Relaxed structures from a DFT study of Pb on Si's site at the antiphase boundary on (110) in SiC (F-43m)

They can include metastable forms and reference structures, such as a clean host or a free molecule. Learned potentials proposed many of the starting structures, and made any amorphous part.

A guest at one site (C176PbSi175), relaxed in r2SCAN:
352
Lattice="6.1609 -8.7129 0 6.1609 8.7129 0 0 0 34.0665" pbc="T T T"
Si 4.567 -6.315 0.672
Pb 7.701 -6.331 0.669
C 5.95 -5.084 0.679
Si 1.54 -1.964 0.671
Si 4.614 -1.961 0.671
Si 7.701 -1.971 0.672
Si 10.789 -1.961 0.671
C 3.076 -0.87 0.678
C 6.161 -0.881 0.678
C 9.242 -0.881 0.678
Si 4.674 2.398 0.672
Si 7.701 2.388 0.671
C 6.192 3.485 0.678
C 9.21 3.485 0.678
C 3.291 3.629 0.679
C 6.165 7.843 0.678
Si 3.073 -4.137 2.229
Si 6.124 -4.105 2.247
Si 9.278 -4.105 2.247
C 7.701 -3.059 2.21
C 4.597 -3.025 2.23
Si 6.161 0.208 2.227
Si 9.241 0.208 2.227
C 4.619 1.299 2.209
C 7.701 1.297 2.209
C 10.783 1.299 2.209
Si 6.168 4.576 2.229
C 4.644 5.688 2.23
C 7.701 5.667 2.214
Si 6.141 -8.543 2.269
Si 3.1 0.17 2.269
C 1.54 1.148 2.428
Si 4.62 -6.327 3.746
Si 7.701 -1.97 3.749
Si 4.621 2.386 3.746
Si 7.701 2.387 3.743
Si 7.701 -6.339 3.811
C 6.162 -5.24 3.782
Si 1.54 -1.974 3.762
Si 4.62 -1.97 3.771
Si 10.783 -1.97 3.771
C 3.092 -0.903 3.821
C 6.161 -0.883 3.785
C 9.241 -0.883 3.785
C 3.08 3.473 3.782
C 6.161 3.475 3.78
C 9.241 3.475 3.78
C 6.149 7.81 3.821
Si 3.082 -4.149 5.339
Si 6.164 -4.149 5.343
Si 9.239 -4.149 5.343
C 4.626 -3.072 5.273
C 7.701 -3.064 5.263
Si 6.162 0.214 5.336
Si 9.241 0.214 5.336
C 1.54 1.294 5.319
C 4.62 1.296 5.263
C 7.701 1.297 5.26
C 10.782 1.296 5.263
Si 6.159 4.564 5.339
C 4.615 5.641 5.273
C 7.701 5.643 5.269
Si 6.16 -8.501 5.356
Si 3.081 0.212 5.356
Si 4.621 -6.339 6.79
Si 7.701 -6.337 6.824
Si 1.54 -1.984 6.792
Si 4.623 -1.985 6.793
Si 7.701 -1.982 6.787
Si 10.779 -1.985 6.793
Si 4.62 2.374 6.79
Si 7.701 2.373 6.787
C 6.162 -5.246 6.926
C 3.083 -0.892 6.928
C 6.161 -0.888 6.917
C 9.241 -0.888 6.917
C 3.079 3.467 6.926
C 6.16 3.465 6.919
C 9.242 3.465 6.919
C 6.159 7.821 6.928
C 6.161 -4.556 8.41
C 3.081 -0.204 8.411
C 6.161 -0.202 8.404
C 9.241 -0.202 8.404
C 3.08 4.157 8.41
C 6.16 4.155 8.404
C 9.242 4.155 8.404
C 6.161 8.509 8.411
Si 4.621 -3.464 8.538
Si 7.701 -3.462 8.536
Si 4.62 0.891 8.536
Si 7.701 0.892 8.533
Si 10.782 0.891 8.536
Si 4.62 5.248 8.538
Si 7.701 5.248 8.536
Si 1.54 0.89 8.552
Si 6.161 -5.658 9.988
Si 3.08 -1.302 9.988
Si 6.161 -1.301 9.984
Si 9.242 -1.301 9.984
Si 3.08 3.055 9.988
Si 6.161 3.055 9.983
Si 9.242 3.055 9.983
Si 6.161 7.411 9.988
C 4.621 -2.383 10.06
C 7.701 -2.382 10.059
C 1.54 1.974 10.07
C 4.62 1.974 10.058
C 7.701 1.974 10.056
C 10.782 1.974 10.058
C 4.621 6.33 10.06
C 7.701 6.329 10.059
C 6.161 -4.561 11.537
C 3.08 -0.205 11.537
C 6.161 -0.204 11.534
C 9.241 -0.204 11.534
C 3.08 4.152 11.537
C 6.161 4.151 11.534
C 9.241 4.151 11.534
C 6.161 8.508 11.537
Si 4.621 -3.475 11.572
Si 7.701 -3.474 11.571
Si 1.54 0.882 11.577
Si 4.62 0.882 11.571
Si 7.701 0.882 11.569
Si 10.782 0.882 11.571
Si 4.621 5.238 11.572
Si 7.701 5.238 11.571
Si 6.161 -5.654 13.087
C 4.621 -2.385 13.103
C 7.701 -2.385 13.102
Si 3.08 -1.298 13.087
Si 6.161 -1.298 13.085
Si 9.241 -1.298 13.085
C 1.54 1.971 13.106
C 4.62 1.971 13.102
C 7.701 1.971 13.101
C 10.782 1.971 13.102
Si 3.08 3.059 13.087
Si 6.161 3.058 13.085
Si 9.241 3.058 13.085
C 4.621 6.328 13.103
C 7.701 6.327 13.102
Si 6.161 7.415 13.087
C 6.161 -4.562 14.628
Si 4.621 -3.474 14.635
Si 7.701 -3.473 14.634
C 3.08 -0.206 14.628
C 6.161 -0.206 14.627
C 9.241 -0.206 14.627
Si 1.54 0.883 14.636
Si 4.62 0.883 14.634
Si 7.701 0.883 14.634
Si 10.782 0.883 14.634
C 6.161 4.15 14.627
C 9.241 4.15 14.627
C 3.08 4.15 14.628
Si 4.621 5.239 14.635
Si 7.701 5.239 14.634
C 6.161 8.506 14.628
Si 6.161 -5.653 16.17
C 4.621 -2.385 16.17
C 7.701 -2.385 16.17
Si 3.08 -1.297 16.17
Si 6.161 -1.297 16.169
Si 9.241 -1.297 16.169
C 1.54 1.971 16.171
C 4.62 1.971 16.17
C 7.701 1.971 16.169
C 10.782 1.971 16.17
Si 3.08 3.06 16.17
Si 6.161 3.059 16.169
Si 9.241 3.059 16.169
C 4.621 6.328 16.17
C 7.701 6.327 16.17
Si 6.161 7.416 16.17
C 6.161 -4.563 17.712
Si 4.621 -3.474 17.705
Si 7.701 -3.473 17.705
C 3.08 -0.206 17.712
C 6.161 -0.206 17.712
C 9.241 -0.206 17.712
Si 1.54 0.883 17.705
Si 4.62 0.883 17.705
Si 7.701 0.883 17.705
Si 10.782 0.883 17.705
C 6.161 4.15 17.712
C 9.241 4.15 17.712
C 3.08 4.15 17.712
Si 4.621 5.239 17.705
Si 7.701 5.239 17.705
C 6.161 8.506 17.712
C 4.621 -2.385 19.237
C 7.701 -2.385 19.237
C 1.54 1.971 19.236
C 4.62 1.971 19.237
C 7.701 1.971 19.237
C 10.782 1.971 19.237
C 4.621 6.328 19.237
C 7.701 6.327 19.237
Si 6.161 -5.654 19.253
Si 3.08 -1.298 19.253
Si 6.161 -1.298 19.254
Si 9.241 -1.298 19.254
Si 3.08 3.059 19.253
Si 6.161 3.058 19.254
Si 9.241 3.058 19.254
Si 6.161 7.415 19.253
C 6.161 -4.561 20.803
Si 4.621 -3.475 20.768
Si 7.701 -3.474 20.768
C 3.08 -0.205 20.803
C 6.161 -0.205 20.804
C 9.241 -0.205 20.804
Si 1.54 0.882 20.766
Si 4.62 0.882 20.768
Si 7.701 0.882 20.769
Si 10.782 0.882 20.768
C 3.08 4.152 20.803
C 6.161 4.151 20.804
C 9.241 4.151 20.804
Si 4.621 5.238 20.768
Si 7.701 5.238 20.768
C 6.161 8.508 20.803
C 4.621 -2.383 22.279
C 7.701 -2.382 22.28
C 1.54 1.974 22.276
C 4.621 1.974 22.28
C 7.701 1.974 22.281
C 10.782 1.974 22.28
C 4.621 6.33 22.279
C 7.701 6.329 22.28
Si 6.161 -5.658 22.353
Si 3.08 -1.302 22.353
Si 6.161 -1.301 22.355
Si 9.241 -1.301 22.355
Si 3.08 3.055 22.353
Si 6.161 3.055 22.355
Si 9.241 3.055 22.355
Si 6.161 7.411 22.353
Si 4.621 -3.465 23.802
Si 7.701 -3.464 23.802
Si 1.54 0.891 23.797
Si 4.62 0.891 23.802
Si 7.701 0.891 23.804
Si 10.782 0.891 23.802
Si 4.62 5.248 23.802
Si 7.701 5.247 23.802
C 6.161 -4.558 23.931
C 3.08 -0.202 23.93
C 6.161 -0.202 23.933
C 9.241 -0.202 23.933
C 3.08 4.155 23.931
C 6.161 4.154 23.933
C 9.242 4.154 23.933
C 6.161 8.51 23.93
C 6.161 -5.245 25.415
C 3.081 -0.891 25.413
C 6.161 -0.889 25.419
C 9.241 -0.889 25.419
C 3.08 3.467 25.415
C 6.161 3.466 25.418
C 9.242 3.466 25.418
C 6.16 7.821 25.413
Si 4.621 -6.34 25.548
Si 7.701 -6.339 25.536
Si 1.54 -1.984 25.546
Si 4.621 -1.984 25.546
Si 7.701 -1.983 25.548
Si 10.781 -1.984 25.546
Si 4.62 2.373 25.548
Si 7.701 2.373 25.549
Si 6.161 -8.505 26.989
Si 3.081 -4.147 26.997
Si 6.161 -4.145 26.994
Si 9.242 -4.145 26.994
Si 3.081 0.208 26.989
Si 6.161 0.21 26.998
Si 9.241 0.21 26.998
Si 6.161 4.566 26.997
C 4.621 -3.065 27.068
C 7.701 -3.064 27.072
C 1.54 1.289 27.051
C 4.62 1.291 27.071
C 7.701 1.291 27.074
C 10.782 1.291 27.071
C 4.62 5.647 27.068
C 7.701 5.646 27.069
C 6.162 -5.244 28.542
C 3.082 -0.889 28.539
C 3.079 3.469 28.542
C 6.16 3.469 28.548
C 9.242 3.469 28.548
C 6.16 7.823 28.539
Si 4.621 -6.329 28.583
Si 7.701 -6.33 28.554
Si 1.54 -1.975 28.58
Si 4.622 -1.975 28.58
Si 7.701 -1.972 28.586
Si 10.78 -1.975 28.58
C 6.161 -0.885 28.551
C 9.241 -0.885 28.551
Si 4.62 2.384 28.583
Si 7.701 2.384 28.586
Si 6.161 -8.505 30.084
Si 3.082 -4.152 30.1
Si 6.164 -4.153 30.097
Si 9.239 -4.153 30.097
C 4.626 -3.07 30.109
C 7.701 -3.062 30.119
Si 3.081 0.207 30.084
Si 6.162 0.21 30.103
Si 9.241 0.21 30.103
C 1.54 1.296 30.066
C 4.62 1.297 30.118
C 7.701 1.298 30.121
C 10.782 1.297 30.118
Si 6.16 4.561 30.1
C 4.615 5.643 30.109
C 7.701 5.646 30.113
Si 7.701 -6.34 31.592
Si 1.54 -1.975 31.641
Si 4.62 -1.972 31.632
Si 10.782 -1.972 31.632
C 3.093 -0.902 31.611
C 6.162 -0.882 31.646
C 9.241 -0.882 31.646
C 6.148 7.811 31.611
Si 4.62 -6.328 31.656
C 6.162 -5.239 31.65
Si 7.701 -1.972 31.654
Si 4.621 2.385 31.656
Si 7.701 2.385 31.658
C 3.08 3.474 31.65
C 6.161 3.476 31.651
C 9.241 3.476 31.651
C 1.54 1.146 32.977
Si 6.141 -8.545 33.154
Si 3.073 -4.139 33.194
Si 6.124 -4.107 33.176
Si 9.278 -4.107 33.176
C 7.701 -3.06 33.198
C 4.598 -3.026 33.177
Si 3.101 0.168 33.154
Si 6.162 0.206 33.196
Si 9.241 0.206 33.196
C 4.619 1.299 33.197
C 7.701 1.297 33.198
C 10.783 1.299 33.197
Si 6.168 4.574 33.194
C 4.644 5.687 33.177
C 7.701 5.666 33.192

A guest at one site (C176PbSi175), relaxed in r2SCAN:
352
Lattice="6.1609 -8.7129 0 6.1609 8.7129 0 0 0 34.0665" pbc="T T T"
Si 4.621 -6.328 0.67
Si 7.701 -6.328 0.67
C 6.161 -5.239 0.676
Si 1.54 -1.972 0.67
Si 4.621 -1.971 0.67
Si 7.701 -1.971 0.67
Si 10.782 -1.972 0.67
C 3.081 -0.883 0.677
C 6.161 -0.882 0.677
C 9.241 -0.882 0.677
Si 4.621 2.385 0.67
Si 7.701 2.385 0.67
C 3.08 3.474 0.677
C 6.161 3.474 0.677
C 9.242 3.474 0.677
C 6.161 7.83 0.677
Si 6.161 -8.504 2.219
Si 3.081 -4.147 2.219
Si 6.161 -4.147 2.217
Si 9.241 -4.147 2.219
C 4.621 -3.06 2.201
C 7.701 -3.06 2.201
Si 3.08 0.209 2.219
Si 6.161 0.21 2.219
Si 9.242 0.209 2.219
C 1.54 1.296 2.202
C 4.621 1.297 2.203
C 7.701 1.297 2.203
C 10.782 1.296 2.202
Si 6.161 4.566 2.219
C 4.621 5.653 2.203
C 7.701 5.653 2.203
Si 4.621 -6.327 3.732
Si 7.701 -6.327 3.732
Si 1.54 -1.971 3.734
Si 4.621 -1.97 3.732
Si 7.701 -1.97 3.732
Si 10.782 -1.971 3.734
Si 4.621 2.386 3.734
Si 7.701 2.386 3.734
C 6.161 -5.241 3.766
C 3.081 -0.884 3.769
C 6.161 -0.884 3.769
C 9.241 -0.884 3.769
C 3.08 3.472 3.769
C 6.161 3.472 3.77
C 9.242 3.472 3.769
C 6.161 7.828 3.77
C 4.621 -3.062 5.243
C 7.701 -3.062 5.243
C 1.541 1.293 5.244
C 4.621 1.294 5.246
C 7.701 1.294 5.246
C 10.782 1.293 5.244
C 4.621 5.65 5.246
C 7.701 5.65 5.246
Si 6.161 -8.501 5.32
Si 3.081 -4.144 5.32
Si 6.161 -4.143 5.314
Si 9.241 -4.144 5.32
Si 3.081 0.213 5.319
Si 6.161 0.213 5.32
Si 9.242 0.213 5.319
Si 6.161 4.569 5.321
Si 4.622 -6.337 6.765
Si 7.7 -6.337 6.765
Si 1.541 -1.981 6.769
Si 4.621 -1.98 6.765
Si 7.702 -1.98 6.765
Si 10.782 -1.981 6.769
Si 4.62 2.376 6.769
Si 7.702 2.376 6.769
C 6.161 -5.243 6.886
C 3.08 -0.887 6.896
C 6.161 -0.886 6.898
C 9.242 -0.887 6.896
C 3.08 3.469 6.898
C 6.161 3.469 6.9
C 9.242 3.469 6.898
C 6.161 7.825 6.899
C 6.161 -4.556 8.366
C 3.08 -0.199 8.381
C 6.161 -0.197 8.382
C 9.242 -0.199 8.381
C 3.081 4.157 8.384
C 6.161 4.157 8.386
C 9.242 4.157 8.384
C 6.161 8.512 8.385
Si 4.62 -3.462 8.507
Si 7.702 -3.462 8.507
Si 1.54 0.893 8.511
Si 4.62 0.895 8.514
Si 7.702 0.895 8.514
Si 10.782 0.893 8.511
Si 4.621 5.251 8.515
Si 7.701 5.251 8.515
Si 6.161 -5.655 9.935
C 4.62 -2.377 10.028
C 7.703 -2.377 10.028
Si 3.079 -1.297 9.959
Si 6.161 -1.297 9.96
Si 9.243 -1.297 9.959
C 1.539 1.977 10.033
C 4.621 1.977 10.038
C 7.702 1.977 10.038
C 10.783 1.977 10.033
Si 3.08 3.057 9.963
Si 6.161 3.057 9.966
Si 9.242 3.057 9.963
C 4.621 6.331 10.041
C 7.702 6.331 10.041
Si 6.161 7.412 9.966
C 6.161 -4.56 11.464
Si 4.621 -3.473 11.535
Si 7.702 -3.473 11.535
C 3.075 -0.196 11.507
C 6.161 -0.198 11.511
C 9.247 -0.196 11.507
Si 1.538 0.887 11.547
Si 10.784 0.887 11.547
C 6.161 4.15 11.52
C 3.08 4.151 11.517
C 9.242 4.151 11.517
C 6.161 8.51 11.517
Si 4.62 0.886 11.551
Si 7.703 0.886 11.551
Si 4.622 5.238 11.554
Si 7.701 5.238 11.554
Si 6.161 -5.644 13.007
Si 3.081 -1.297 13.048
Si 9.241 -1.297 13.048
C 4.608 -2.365 13.052
C 7.714 -2.366 13.052
Si 6.161 -1.294 13.058
C 1.539 1.97 13.09
C 4.621 1.968 13.091
C 7.701 1.968 13.091
C 10.783 1.97 13.09
Si 3.081 3.058 13.072
Si 6.161 3.058 13.075
Si 9.241 3.058 13.072
C 4.621 6.327 13.086
C 7.701 6.327 13.086
Si 6.161 7.414 13.071
C 6.161 -4.416 14.398
Si 4.601 -3.435 14.584
Si 7.721 -3.435 14.584
C 3.104 -0.24 14.6
C 6.161 -0.219 14.616
C 9.219 -0.24 14.6
Si 1.577 0.841 14.605
Si 10.746 0.841 14.605
Si 4.628 0.873 14.624
Si 7.694 0.873 14.624
C 3.079 4.148 14.62
C 6.161 4.15 14.621
C 9.244 4.148 14.62
Si 4.622 5.241 14.626
Si 7.701 5.241 14.626
C 6.161 8.506 14.62
Pb 6.161 -5.647 16.168
C 4.626 -2.399 16.168
C 7.696 -2.399 16.168
Si 3.088 -1.308 16.168
Si 6.161 -1.304 16.168
Si 9.235 -1.308 16.168
C 1.751 1.817 16.168
C 10.572 1.817 16.168
C 4.653 1.96 16.168
C 7.67 1.96 16.168
Si 3.134 3.046 16.168
Si 9.188 3.046 16.168
Si 6.161 3.056 16.168
C 4.621 6.326 16.168
C 7.702 6.326 16.168
Si 6.161 7.415 16.168
C 3.104 -0.24 17.736
C 6.161 -0.219 17.72
C 9.219 -0.24 17.736
Si 1.577 0.841 17.73
Si 10.746 0.841 17.73
Si 4.628 0.873 17.712
Si 7.694 0.873 17.712
C 3.079 4.148 17.716
C 6.161 4.15 17.715
C 9.244 4.148 17.716
Si 4.622 5.241 17.71
Si 7.701 5.241 17.71
C 6.161 8.506 17.716
Si 4.602 -3.435 17.752
Si 7.721 -3.435 17.752
C 6.161 -4.416 17.938
C 1.54 1.971 19.246
C 4.621 1.969 19.245
C 7.701 1.969 19.245
C 10.783 1.971 19.246
C 4.622 6.327 19.249
C 7.701 6.327 19.249
Si 6.161 -5.644 19.329
C 4.609 -2.365 19.284
C 7.714 -2.365 19.284
Si 3.081 -1.297 19.288
Si 6.161 -1.294 19.278
Si 9.241 -1.297 19.288
Si 3.081 3.058 19.264
Si 6.161 3.058 19.261
Si 9.242 3.058 19.264
Si 6.161 7.414 19.265
Si 4.621 -3.473 20.801
Si 7.702 -3.473 20.801
C 3.076 -0.196 20.829
C 6.161 -0.198 20.825
C 9.247 -0.196 20.829
Si 1.538 0.887 20.789
Si 4.62 0.886 20.785
Si 7.703 0.886 20.785
Si 10.785 0.887 20.789
C 3.081 4.151 20.819
C 6.161 4.15 20.816
C 9.242 4.151 20.819
Si 4.622 5.238 20.782
Si 7.701 5.238 20.782
C 6.161 8.51 20.819
C 6.161 -4.56 20.872
C 4.62 -2.377 22.308
C 7.703 -2.377 22.308
C 1.539 1.977 22.303
C 4.621 1.977 22.298
C 7.702 1.977 22.298
C 10.784 1.977 22.303
C 4.621 6.331 22.295
C 7.702 6.331 22.295
Si 6.161 -5.655 22.401
Si 3.079 -1.297 22.377
Si 6.161 -1.297 22.376
Si 9.244 -1.297 22.377
Si 3.08 3.057 22.373
Si 6.161 3.057 22.37
Si 9.242 3.057 22.373
Si 6.161 7.412 22.37
Si 4.621 -3.462 23.829
Si 7.702 -3.462 23.829
Si 1.54 0.893 23.825
Si 4.62 0.895 23.822
Si 7.702 0.895 23.822
Si 10.782 0.893 23.825
Si 4.621 5.251 23.82
Si 7.702 5.251 23.82
C 6.161 -4.556 23.97
C 3.08 -0.199 23.955
C 6.161 -0.197 23.954
C 9.243 -0.199 23.955
C 3.081 4.157 23.952
C 6.161 4.158 23.95
C 9.242 4.157 23.952
C 6.161 8.512 23.951
C 6.161 -5.243 25.45
C 3.081 -0.887 25.439
C 6.161 -0.886 25.438
C 9.242 -0.887 25.439
C 3.08 3.469 25.437
C 6.161 3.47 25.436
C 9.242 3.469 25.437
C 6.161 7.825 25.437
Si 4.622 -6.337 25.571
Si 7.701 -6.337 25.571
Si 1.541 -1.981 25.567
Si 4.621 -1.98 25.571
Si 7.702 -1.98 25.571
Si 10.782 -1.981 25.567
Si 4.621 2.376 25.567
Si 7.702 2.376 25.567
Si 6.161 -8.501 27.016
Si 3.081 -4.144 27.016
Si 6.161 -4.143 27.022
Si 9.241 -4.144 27.016
Si 3.081 0.213 27.017
Si 6.161 0.213 27.016
Si 9.242 0.213 27.017
Si 6.161 4.569 27.015
C 4.621 -3.062 27.093
C 7.701 -3.062 27.093
C 1.541 1.293 27.092
C 4.621 1.294 27.09
C 7.701 1.294 27.09
C 10.782 1.293 27.092
C 4.621 5.65 27.09
C 7.701 5.65 27.09
Si 4.621 -6.327 28.603
Si 7.701 -6.327 28.603
C 6.161 -5.241 28.57
Si 1.541 -1.971 28.602
Si 4.621 -1.97 28.604
Si 7.701 -1.97 28.604
Si 10.782 -1.971 28.602
C 3.081 -0.884 28.567
C 6.161 -0.884 28.567
C 9.242 -0.884 28.567
Si 4.621 2.386 28.602
Si 7.701 2.386 28.602
C 3.081 3.472 28.566
C 6.161 3.472 28.566
C 9.242 3.472 28.566
C 6.161 7.828 28.566
Si 6.161 -8.504 30.117
Si 3.081 -4.147 30.117
Si 6.161 -4.147 30.119
Si 9.241 -4.147 30.117
C 4.621 -3.06 30.134
C 7.701 -3.06 30.134
Si 3.081 0.209 30.117
Si 6.161 0.21 30.117
Si 9.242 0.209 30.117
C 1.54 1.296 30.134
C 4.621 1.297 30.133
C 7.701 1.297 30.133
C 10.782 1.296 30.134
Si 6.161 4.566 30.117
C 4.621 5.653 30.133
C 7.701 5.653 30.133
Si 4.621 -6.328 31.666
Si 7.701 -6.328 31.666
C 6.161 -5.239 31.66
Si 1.54 -1.972 31.666
Si 4.621 -1.971 31.666
Si 7.701 -1.971 31.666
Si 10.782 -1.972 31.666
C 3.081 -0.882 31.659
C 6.161 -0.882 31.659
C 9.241 -0.882 31.659
Si 4.621 2.385 31.666
Si 7.701 2.385 31.666
C 3.08 3.474 31.659
C 6.161 3.474 31.659
C 9.242 3.474 31.659
C 6.161 7.83 31.659
Si 6.161 -8.505 33.201
Si 3.081 -4.148 33.201
Si 6.161 -4.148 33.201
Si 9.241 -4.148 33.201
C 4.621 -3.06 33.201
C 7.701 -3.06 33.201
Si 3.081 0.208 33.201
Si 6.161 0.208 33.201
Si 9.241 0.208 33.201
C 1.54 1.296 33.201
C 4.621 1.296 33.201
C 7.701 1.296 33.201
C 10.782 1.296 33.201
Si 6.161 4.564 33.201
C 4.621 5.653 33.201
C 7.701 5.653 33.201
